Relaxed structures from a DFT study of Te on Si's site at the Lomer edge dislocation in Si (Fd-3m)

They can include metastable forms and reference structures, such as a clean host or a free molecule. Learned potentials proposed many of the starting structures, and made any amorphous part.

The defect in the dipole's cell (Si559Te), relaxed in r2SCAN:
560
Lattice="19.118 -19.3038 -1.9265 19.1181 19.3038 1.9234 0 0 15.3992" pbc="T T T"
Si 19.2 -17.25 -0.001
Si 21.216 -15.866 -0.001
Si 17.393 -15.841 0
Si 15.898 -11.678 0.002
Si 19.632 -11.738 0
Si 23.472 -11.734 -0.002
Si 12.135 -11.532 0.021
Si 25.453 -10.371 -0.001
Si 10.192 -10.283 0.001
Si 14.065 -10.278 0.005
Si 17.788 -10.316 -0.001
Si 21.556 -10.345 -0.001
Si 8.275 -6.466 0.001
Si 12.12 -6.465 0
Si 15.832 -6.303 -0.001
Si 19.537 -6.193 -0.001
Si 23.398 -6.169 -0.001
Si 27.348 -6.041 -0.001
Si 31.272 -6.041 -0.002
Si 10.197 -5.234 -0.001
Si 6.49 -5.019 -0.001
Si 13.904 -5.016 -0.001
Si 17.588 -4.812 -0.002
Si 21.403 -4.807 -0.001
Si 25.292 -4.747 -0.001
Si 33.333 -4.744 -0.002
Si 29.313 -4.584 0
Si 9.008 -1.24 -0.002
Si 11.39 -1.239 -0.001
Si 5.412 -0.763 -0.001
Si 14.984 -0.76 -0.002
Si 1.539 -0.708 -0.001
Si 18.849 -0.703 -0.002
Si 22.714 -0.669 -0.001
Si 35.904 -0.671 -0.004
Si 26.638 -0.567 0.003
Si 31.971 -0.565 0
Si 18.848 -18.594 1.924
Si 17.584 -14.485 1.924
Si 21.398 -14.496 1.924
Si 19.534 -13.106 1.924
Si 23.399 -13.136 1.923
Si 15.831 -12.992 1.926
Si 10.195 -9.004 1.928
Si 14.057 -8.996 1.93
Si 17.788 -8.98 1.924
Si 21.556 -8.956 1.924
Si 25.451 -8.937 1.924
Si 29.311 -8.93 1.923
Si 8.26 -7.742 1.925
Si 12.129 -7.74 1.925
Si 15.903 -7.613 1.926
Si 19.634 -7.56 1.924
Si 23.474 -7.57 1.924
Si 27.377 -7.487 1.924
Si 10.198 -3.987 1.924
Si 6.586 -3.717 1.924
Si 13.813 -3.713 1.923
Si 17.4 -3.455 1.923
Si 21.219 -3.438 1.923
Si 25.158 -3.355 1.926
Si 33.461 -3.346 1.923
Si 29.307 -3.126 1.926
Si 8.508 -2.473 1.923
Si 11.887 -2.473 1.923
Si 4.987 -2.096 1.924
Si 15.412 -2.091 1.923
Si 19.206 -2.045 1.922
Si 23.059 -2.021 1.924
Si 35.565 -2.022 1.923
Si 27.056 -1.91 1.931
Si 31.559 -1.906 1.93
Si 7.942 1.897 1.924
Si 12.455 1.897 1.923
Si 3.939 2.022 1.925
Si 16.452 2.022 1.922
Si 20.302 2.048 1.922
Si 24.082 2.085 1.924
Si 34.528 2.094 1.925
Si 27.601 2.465 1.936
Si 31.013 2.467 1.936
Si 10.199 3.112 1.924
Si 6.046 3.343 1.924
Si 14.348 3.348 1.923
Si 18.29 3.442 1.922
Si 22.103 3.465 1.923
Si 25.679 3.709 1.935
Si 32.93 3.717 1.934
Si 8.259 7.482 1.925
Si 12.13 7.482 1.924
Si 16.033 7.57 1.923
Si 19.87 7.566 1.923
Si 23.605 7.623 1.925
Si 27.368 7.769 1.945
Si 10.196 8.926 1.924
Si 14.056 8.934 1.924
Si 17.948 8.961 1.923
Si 21.715 8.987 1.922
Si 25.438 9.023 1.929
Si 23.681 12.998 1.922
Si 16.108 13.136 1.923
Si 19.975 13.11 1.923
Si 18.109 14.497 1.923
Si 21.926 14.49 1.923
Si 29.307 3.956 1.993
Si 19.2 -17.25 3.848
Si 21.217 -15.866 3.848
Si 17.391 -15.842 3.848
Si 15.898 -11.677 3.849
Si 19.632 -11.738 3.848
Si 23.472 -11.734 3.848
Si 12.13 -11.549 3.849
Si 25.453 -10.371 3.848
Si 10.192 -10.292 3.849
Si 14.056 -10.289 3.849
Si 17.789 -10.316 3.849
Si 21.556 -10.345 3.848
Si 8.275 -6.465 3.849
Si 12.119 -6.464 3.849
Si 15.835 -6.299 3.849
Si 19.537 -6.192 3.849
Si 23.398 -6.169 3.85
Si 27.347 -6.041 3.849
Si 31.272 -6.042 3.849
Si 10.197 -5.232 3.849
Si 6.49 -5.018 3.849
Si 13.904 -5.016 3.848
Si 17.59 -4.809 3.848
Si 21.403 -4.806 3.848
Si 33.332 -4.743 3.848
Si 9.008 -1.241 3.848
Si 11.39 -1.24 3.849
Si 5.413 -0.763 3.849
Si 14.983 -0.76 3.848
Si 1.54 -0.709 3.85
Si 18.848 -0.705 3.848
Si 22.715 -0.67 3.849
Si 35.903 -0.669 3.847
Si 31.961 -0.552 3.85
Si 7.548 0.547 3.849
Si 12.85 0.548 3.848
Si 3.604 0.669 3.85
Si 16.792 0.671 3.847
Si 20.662 0.708 3.847
Si 34.094 0.761 3.85
Si 10.196 4.572 3.849
Si 6.173 4.74 3.849
Si 14.217 4.743 3.848
Si 18.104 4.81 3.847
Si 21.913 4.819 3.847
Si 8.235 6.034 3.849
Si 12.158 6.036 3.848
Si 16.108 6.169 3.847
Si 19.967 6.199 3.848
Si 23.668 6.31 3.849
Si 21.72 10.323 3.847
Si 14.055 10.367 3.849
Si 17.95 10.35 3.848
Si 16.032 11.735 3.848
Si 19.874 11.743 3.848
Si 23.606 11.688 3.849
Si 12.13 11.817 3.85
Si 22.117 15.847 3.847
Si 18.29 15.868 3.848
Si 20.306 17.253 3.847
Si 25.291 -4.746 3.85
Si 29.313 -4.585 3.851
Si 26.65 -0.554 3.851
Si 24.525 0.758 3.851
Si 28.116 1.228 3.852
Si 30.496 1.231 3.853
Si 25.595 5.021 3.854
Si 33.021 5.026 3.854
Si 29.308 5.251 3.877
Si 27.378 6.469 3.853
Si 31.237 6.472 3.852
Si 25.451 10.305 3.854
Si 18.848 -18.593 5.773
Si 17.584 -14.485 5.772
Si 21.397 -14.496 5.773
Si 19.534 -13.106 5.773
Si 23.399 -13.136 5.773
Si 15.831 -12.992 5.772
Si 10.195 -9.004 5.77
Si 14.057 -8.996 5.767
Si 17.788 -8.98 5.774
Si 21.556 -8.956 5.773
Si 25.451 -8.938 5.773
Si 29.311 -8.93 5.773
Si 8.26 -7.742 5.773
Si 12.129 -7.74 5.773
Si 15.903 -7.613 5.772
Si 19.634 -7.56 5.774
Si 23.474 -7.572 5.774
Si 27.377 -7.487 5.773
Si 10.198 -3.987 5.774
Si 6.586 -3.717 5.774
Si 13.812 -3.714 5.773
Si 17.398 -3.456 5.774
Si 21.218 -3.438 5.774
Si 25.156 -3.351 5.774
Si 33.462 -3.344 5.772
Si 29.308 -3.121 5.773
Si 8.508 -2.474 5.774
Si 11.887 -2.473 5.774
Si 4.987 -2.096 5.774
Si 15.411 -2.092 5.773
Si 19.204 -2.045 5.774
Si 23.057 -2.022 5.774
Si 35.566 -2.023 5.772
Si 27.051 -1.903 5.773
Si 31.562 -1.903 5.773
Si 7.943 1.897 5.774
Si 12.455 1.897 5.773
Si 3.939 2.022 5.774
Si 16.451 2.023 5.772
Si 20.302 2.049 5.772
Si 24.088 2.09 5.773
Si 34.524 2.097 5.772
Si 27.607 2.468 5.773
Si 31.005 2.472 5.773
Si 10.199 3.112 5.773
Si 6.046 3.343 5.774
Si 14.347 3.348 5.772
Si 18.29 3.442 5.772
Si 22.105 3.463 5.772
Si 25.685 3.713 5.773
Si 32.925 3.718 5.772
Si 29.304 3.974 5.773
Si 8.26 7.482 5.774
Si 12.13 7.482 5.773
Si 16.033 7.57 5.773
Si 19.87 7.566 5.772
Si 23.605 7.625 5.772
Si 27.373 7.753 5.773
Si 10.196 8.926 5.774
Si 14.056 8.934 5.773
Si 17.948 8.961 5.772
Si 21.715 8.987 5.772
Si 25.447 9.013 5.773
Si 23.678 13.002 5.772
Si 16.107 13.137 5.773
Si 19.974 13.111 5.773
Si 18.109 14.498 5.773
Si 21.924 14.493 5.773
Si 19.2 -17.25 7.698
Si 21.216 -15.866 7.697
Si 17.392 -15.841 7.696
Si 15.898 -11.678 7.696
Si 19.632 -11.738 7.698
Si 23.472 -11.734 7.698
Si 12.135 -11.532 7.677
Si 25.453 -10.371 7.698
Si 10.192 -10.283 7.697
Si 14.065 -10.278 7.692
Si 17.788 -10.316 7.699
Si 21.556 -10.345 7.698
Si 8.275 -6.466 7.697
Si 12.119 -6.464 7.697
Si 15.832 -6.303 7.698
Si 19.536 -6.193 7.699
Si 23.397 -6.169 7.698
Si 27.347 -6.041 7.698
Si 31.272 -6.041 7.696
Si 10.197 -5.234 7.699
Si 6.49 -5.019 7.699
Si 13.904 -5.016 7.698
Si 17.588 -4.812 7.699
Si 21.402 -4.806 7.699
Si 25.29 -4.746 7.698
Si 33.333 -4.743 7.696
Si 29.313 -4.584 7.696
Si 9.008 -1.241 7.698
Si 11.39 -1.239 7.699
Si 5.413 -0.763 7.699
Si 14.983 -0.76 7.698
Si 1.54 -0.708 7.699
Si 18.848 -0.704 7.699
Si 22.714 -0.669 7.7
Si 35.903 -0.669 7.696
Si 26.649 -0.553 7.696
Si 31.961 -0.552 7.695
Si 7.548 0.547 7.699
Si 12.85 0.548 7.698
Si 3.604 0.669 7.699
Si 16.792 0.671 7.696
Si 20.662 0.709 7.698
Si 24.525 0.758 7.694
Si 34.094 0.762 7.694
Si 28.116 1.228 7.693
Si 30.496 1.231 7.693
Si 10.196 4.572 7.699
Si 6.173 4.74 7.699
Si 14.217 4.743 7.697
Si 18.104 4.81 7.697
Si 21.913 4.82 7.696
Si 25.594 5.021 7.692
Si 33.021 5.026 7.691
Si 29.308 5.251 7.669
Si 8.235 6.034 7.699
Si 12.158 6.035 7.698
Si 16.108 6.169 7.697
Si 19.966 6.199 7.695
Si 23.668 6.31 7.696
Si 27.378 6.469 7.692
Si 31.237 6.472 7.692
Si 21.719 10.323 7.697
Si 25.451 10.305 7.691
Si 14.055 10.367 7.698
Si 17.95 10.351 7.697
Si 16.032 11.735 7.698
Si 19.874 11.744 7.697
Si 23.605 11.689 7.695
Si 12.13 11.815 7.699
Si 22.118 15.847 7.698
Si 18.291 15.868 7.698
Si 20.307 17.252 7.698
Si 18.847 -18.593 9.622
Si 17.584 -14.485 9.62
Si 21.396 -14.496 9.623
Si 19.534 -13.105 9.622
Si 23.398 -13.136 9.623
Si 15.831 -12.991 9.623
Si 10.195 -8.999 9.619
Si 14.054 -9.001 9.622
Si 17.787 -8.98 9.624
Si 21.556 -8.956 9.623
Si 25.451 -8.937 9.623
Si 29.311 -8.93 9.622
Si 8.259 -7.74 9.623
Si 12.13 -7.739 9.623
Si 15.9 -7.616 9.624
Si 19.633 -7.56 9.624
Si 23.474 -7.57 9.623
Si 27.377 -7.487 9.623
Si 10.198 -3.988 9.623
Si 6.586 -3.717 9.623
Si 13.813 -3.714 9.623
Si 17.399 -3.456 9.624
Si 21.218 -3.438 9.625
Si 25.158 -3.354 9.623
Si 33.461 -3.346 9.621
Si 29.307 -3.126 9.622
Si 8.509 -2.474 9.623
Si 11.887 -2.474 9.623
Si 4.987 -2.096 9.624
Si 15.412 -2.091 9.623
Si 19.206 -2.045 9.623
Si 23.058 -2.02 9.624
Si 35.565 -2.022 9.62
Si 27.055 -1.909 9.616
Si 31.559 -1.906 9.615
Si 7.942 1.897 9.624
Si 12.455 1.897 9.623
Si 3.939 2.022 9.624
Si 16.452 2.023 9.622
Si 20.302 2.049 9.622
Si 24.081 2.085 9.621
Si 34.527 2.094 9.619
Si 27.601 2.465 9.61
Si 31.012 2.467 9.611
Si 10.199 3.112 9.623
Si 6.046 3.343 9.624
Si 14.348 3.348 9.622
Si 18.29 3.443 9.621
Si 22.103 3.466 9.62
Si 25.679 3.709 9.611
Si 32.93 3.717 9.61
Si 29.306 3.956 9.554
Si 8.259 7.482 9.624
Si 12.13 7.482 9.623
Si 16.033 7.57 9.622
Si 19.87 7.567 9.62
Si 23.605 7.624 9.619
Si 27.368 7.77 9.6
Si 10.196 8.926 9.624
Si 14.056 8.934 9.623
Si 17.948 8.961 9.621
Si 21.715 8.987 9.622
Si 25.438 9.024 9.616
Si 23.68 12.998 9.622
Si 16.108 13.137 9.623
Si 19.974 13.11 9.623
Si 18.109 14.498 9.623
Si 21.926 14.49 9.623
Si 29.31 5.405 11.304
Si 19.196 -17.25 11.548
Si 21.213 -15.865 11.548
Si 17.391 -15.835 11.548
Si 15.896 -11.68 11.549
Si 19.631 -11.739 11.548
Si 23.471 -11.734 11.548
Si 12.123 -11.535 11.548
Si 25.453 -10.371 11.548
Si 10.192 -10.273 11.549
Si 14.059 -10.285 11.548
Si 17.787 -10.316 11.549
Si 21.555 -10.345 11.548
Si 8.275 -6.466 11.549
Si 12.12 -6.464 11.548
Si 15.833 -6.302 11.548
Si 19.536 -6.193 11.549
Si 23.398 -6.169 11.549
Si 27.348 -6.041 11.548
Si 31.272 -6.041 11.547
Si 10.197 -5.233 11.548
Si 6.49 -5.018 11.549
Si 13.904 -5.016 11.548
Si 17.588 -4.812 11.548
Si 21.403 -4.807 11.549
Si 25.292 -4.747 11.549
Si 33.333 -4.744 11.546
Si 29.312 -4.584 11.547
Si 9.008 -1.241 11.548
Si 11.39 -1.24 11.548
Si 5.412 -0.763 11.549
Si 14.984 -0.76 11.548
Si 1.539 -0.709 11.549
Si 18.849 -0.704 11.548
Si 22.714 -0.669 11.55
Si 35.904 -0.671 11.547
Si 26.637 -0.566 11.545
Si 31.97 -0.565 11.545
Si 7.548 0.547 11.549
Si 12.851 0.547 11.548
Si 3.603 0.669 11.549
Si 16.793 0.671 11.546
Si 20.664 0.709 11.546
Si 24.525 0.759 11.548
Si 34.094 0.762 11.544
Si 28.118 1.206 11.506
Si 30.491 1.212 11.511
Si 10.196 4.572 11.548
Si 6.172 4.74 11.549
Si 14.217 4.743 11.547
Si 18.105 4.81 11.547
Si 21.911 4.822 11.543
Si 25.592 5.01 11.535
Si 33.025 5.016 11.534
Si 8.235 6.034 11.549
Si 12.158 6.035 11.548
Si 16.109 6.169 11.547
Si 19.966 6.201 11.545
Si 23.668 6.31 11.545
Si 27.333 6.507 11.536
Si 31.283 6.51 11.537
Si 17.951 10.349 11.547
Si 21.72 10.322 11.547
Si 25.454 10.3 11.546
Si 14.055 10.367 11.548
Si 16.033 11.734 11.548
Si 19.875 11.743 11.548
Si 23.608 11.685 11.548
Si 12.13 11.817 11.548
Si 22.117 15.846 11.548
Si 18.29 15.868 11.548
Si 20.307 17.252 11.548
Si 18.847 -18.593 13.474
Si 17.584 -14.485 13.476
Si 21.396 -14.496 13.473
Si 19.534 -13.105 13.474
Si 23.398 -13.136 13.473
Si 15.832 -12.991 13.475
Si 10.195 -8.999 13.478
Si 14.054 -9.001 13.475
Si 17.788 -8.981 13.473
Si 21.556 -8.956 13.473
Si 25.451 -8.938 13.473
Si 29.311 -8.93 13.473
Si 8.259 -7.74 13.474
Si 12.13 -7.739 13.474
Si 15.9 -7.616 13.473
Si 19.634 -7.56 13.473
Si 23.474 -7.571 13.473
Si 27.377 -7.487 13.473
Si 10.198 -3.988 13.473
Si 6.586 -3.718 13.474
Si 13.813 -3.714 13.473
Si 17.399 -3.456 13.473
Si 21.22 -3.438 13.473
Si 25.155 -3.354 13.474
Si 33.464 -3.347 13.472
Si 29.307 -3.125 13.473
Si 8.509 -2.474 13.473
Si 11.888 -2.473 13.473
Si 4.987 -2.096 13.474
Si 15.412 -2.092 13.472
Si 19.206 -2.044 13.472
Si 23.059 -2.021 13.474
Si 35.566 -2.024 13.471
Si 27.051 -1.904 13.473
Si 31.561 -1.907 13.472
Si 7.942 1.897 13.473
Si 12.455 1.897 13.473
Si 3.937 2.022 13.474
Si 16.454 2.023 13.472
Si 20.302 2.047 13.472
Si 24.074 2.082 13.472
Si 34.526 2.09 13.471
Si 27.452 2.287 13.473
Si 31.126 2.325 13.473
Si 10.199 3.112 13.473
Si 6.045 3.344 13.474
Si 14.348 3.348 13.472
Si 18.292 3.443 13.471
Si 22.098 3.474 13.47
Si 25.659 3.727 13.472
Si 32.942 3.737 13.472
Te 29.281 4.042 13.473
Si 8.259 7.482 13.474
Si 12.13 7.482 13.473
Si 16.034 7.57 13.472
Si 19.872 7.565 13.471
Si 23.608 7.621 13.472
Si 27.382 7.765 13.472
Si 10.196 8.926 13.473
Si 14.056 8.934 13.473
Si 17.95 8.96 13.472
Si 21.717 8.985 13.472
Si 25.445 9.015 13.472
Si 23.68 12.998 13.472
Si 16.108 13.136 13.473
Si 19.974 13.11 13.472
Si 18.109 14.497 13.473
Si 21.926 14.49 13.472
Si 7.548 0.547 15.398
Si 12.851 0.548 15.397
Si 3.603 0.669 15.399
Si 16.793 0.671 15.396
Si 20.665 0.709 15.397
Si 24.526 0.759 15.396
Si 34.095 0.762 15.399
Si 28.119 1.206 15.438
Si 30.492 1.211 15.435
Si 10.196 4.572 15.398
Si 6.172 4.74 15.399
Si 14.217 4.743 15.397
Si 18.105 4.81 15.397
Si 21.911 4.821 15.399
Si 25.592 5.01 15.41
Si 33.026 5.016 15.41
Si 8.235 6.035 15.399
Si 12.158 6.035 15.398
Si 16.109 6.169 15.397
Si 19.967 6.201 15.397
Si 23.668 6.31 15.398
Si 27.334 6.507 15.408
Si 31.284 6.511 15.406
Si 17.951 10.349 15.397
Si 21.72 10.322 15.396
Si 25.454 10.3 15.398
Si 14.055 10.367 15.398
Si 16.033 11.735 15.398
Si 19.875 11.743 15.397
Si 23.608 11.685 15.396
Si 12.13 11.817 15.399
Si 22.118 15.846 15.397
Si 18.291 15.867 15.398
Si 20.307 17.252 15.397
Si 29.31 5.405 15.642
